Relaxed surfaces of Ba3Ir2O9 (R-3m)

Miller indices refer to the conventional cell with roughly a = 5.8 Å, c = 20.7 Å. A slab's termination, or an adsorbate's site, needn't be the most stable one. Unless it was free, the lattice is the bulk crystal's, which may come from another functional.

A (11-20) slab (9 Ba, 6 Ir and 27 O atoms, net moment 4 μB), relaxed in RPBE:
42
Lattice="7.903 0 0 3.6146 9.1259 0 0 0 24.5323" pbc="T T F"
O 4.187 5.331 7.484
O 8.018 4.626 7.816
O 6.46 2.229 8.298
O 1.16 2.387 9.115
Ir 7.519 3.508 9.107
Ir 3.967 5.621 9.168
O 10.28 6.632 9.231
Ba 7.795 0.012 9.464
O 5.838 4.663 9.517
Ba 4.061 2.215 9.591
Ba 7.475 6.841 9.588
O 8.167 4.45 10.609
O 3.441 4.528 10.678
O 2.345 0.074 10.821
O 9.049 8.928 10.827
O 6.831 2.146 10.92
O 4.61 6.846 10.864
Ir 6.004 0.932 12.266
O 4.422 1.992 12.266
Ba 1.285 2.485 12.266
Ba 5.753 4.5 12.266
Ba 10.238 6.445 12.266
O 7.026 7.021 12.266
Ir 5.441 8.068 12.266
O 11.467 9.04 12.266
O 6.831 2.146 13.612
O 2.345 0.074 13.712
O 4.61 6.846 13.669
O 9.049 8.928 13.706
O 3.441 4.528 13.854
O 8.167 4.45 13.924
Ba 4.061 2.215 14.942
Ba 7.475 6.841 14.944
O 5.838 4.663 15.015
Ba 7.795 0.012 15.069
O 10.28 6.632 15.301
O 1.16 2.387 15.418
Ir 7.519 3.508 15.425
Ir 3.967 5.621 15.365
O 6.46 2.229 16.235
O 8.018 4.626 16.717
O 4.187 5.331 17.049

A (11-20) slab with CH3 added as an adsorbate (9 Ba, 1 C, 3 H, 6 Ir and 27 O atoms, net moment 5 μB), relaxed in RPBE with the first 25 atoms held:
46
Lattice="7.903 0 0 3.6146 9.1259 0 0 0 24.5323" pbc="T T F"
O 4.187 5.331 6.234
O 8.018 4.626 6.566
O 6.46 2.229 7.048
O 1.16 2.387 7.865
Ir 7.519 3.508 7.857
Ir 3.967 5.621 7.918
O 10.28 6.632 7.981
Ba 7.795 0.012 8.214
Ba 4.061 2.215 8.341
O 5.838 4.663 8.267
Ba 7.475 6.841 8.338
O 3.441 4.528 9.428
O 8.167 4.45 9.359
O 2.345 0.074 9.571
O 4.61 6.846 9.614
O 9.049 8.928 9.577
O 6.831 2.146 9.67
Ir 6.004 0.932 11.016
O 4.422 1.992 11.016
Ba 1.285 2.485 11.016
Ba 5.753 4.5 11.016
Ba 10.238 6.445 11.016
O 7.026 7.021 11.016
Ir 5.441 8.068 11.016
O 11.467 9.04 11.016
O 2.335 0.108 12.442
O 6.847 2.172 12.364
O 4.678 6.901 12.374
O 9.065 8.918 12.46
O 3.265 4.395 12.654
O 8.035 4.486 12.733
Ba 3.972 1.933 13.684
Ba 7.443 6.638 13.76
Ba 11.402 8.952 13.83
O 5.575 4.36 13.85
Ir 7.293 3.218 14.047
O 10.228 6.451 14.105
O 1.024 2.275 14.179
Ir 3.783 5.249 14.237
O 6.321 1.919 15.049
O 7.702 4.435 15.567
O 3.928 5.089 15.949
H 9.165 3.365 16.616
C 8.202 3.879 16.775
H 7.481 3.161 17.203
H 8.356 4.707 17.486

A (11-20) slab (9 Ba, 6 Ir and 27 O atoms, net moment 4 μB), relaxed in RPBE with the first 25 atoms held:
42
Lattice="7.903 0 0 3.6146 9.1259 0 0 0 24.5323" pbc="T T F"
O 4.187 5.331 6.234
O 8.018 4.626 6.566
O 6.46 2.229 7.048
O 1.16 2.387 7.865
Ir 7.519 3.508 7.857
Ir 3.967 5.621 7.918
O 10.28 6.632 7.981
Ba 7.795 0.012 8.214
Ba 4.061 2.215 8.341
O 5.838 4.663 8.267
Ba 7.475 6.841 8.338
O 3.441 4.528 9.428
O 8.167 4.45 9.359
O 2.345 0.074 9.571
O 4.61 6.846 9.614
O 9.049 8.928 9.577
O 6.831 2.146 9.67
Ir 6.004 0.932 11.016
O 4.422 1.992 11.016
Ba 1.285 2.485 11.016
Ba 5.753 4.5 11.016
Ba 10.238 6.445 11.016
O 7.026 7.021 11.016
Ir 5.441 8.068 11.016
O 11.467 9.04 11.016
O 6.83 2.124 12.373
O 4.68 6.91 12.388
O 9.048 8.905 12.449
O 2.346 0.097 12.455
O 3.311 4.4 12.647
O 8.018 4.413 12.736
Ba 4.007 1.996 13.655
Ba 7.353 6.742 13.71
Ba 11.392 8.998 13.795
O 5.627 4.534 13.86
O 10.198 6.449 14
O 1.077 2.304 14.179
Ir 7.416 3.37 14.196
Ir 3.785 5.304 14.236
O 6.378 2.068 14.991
O 7.863 4.499 15.503
O 3.859 5.125 15.938
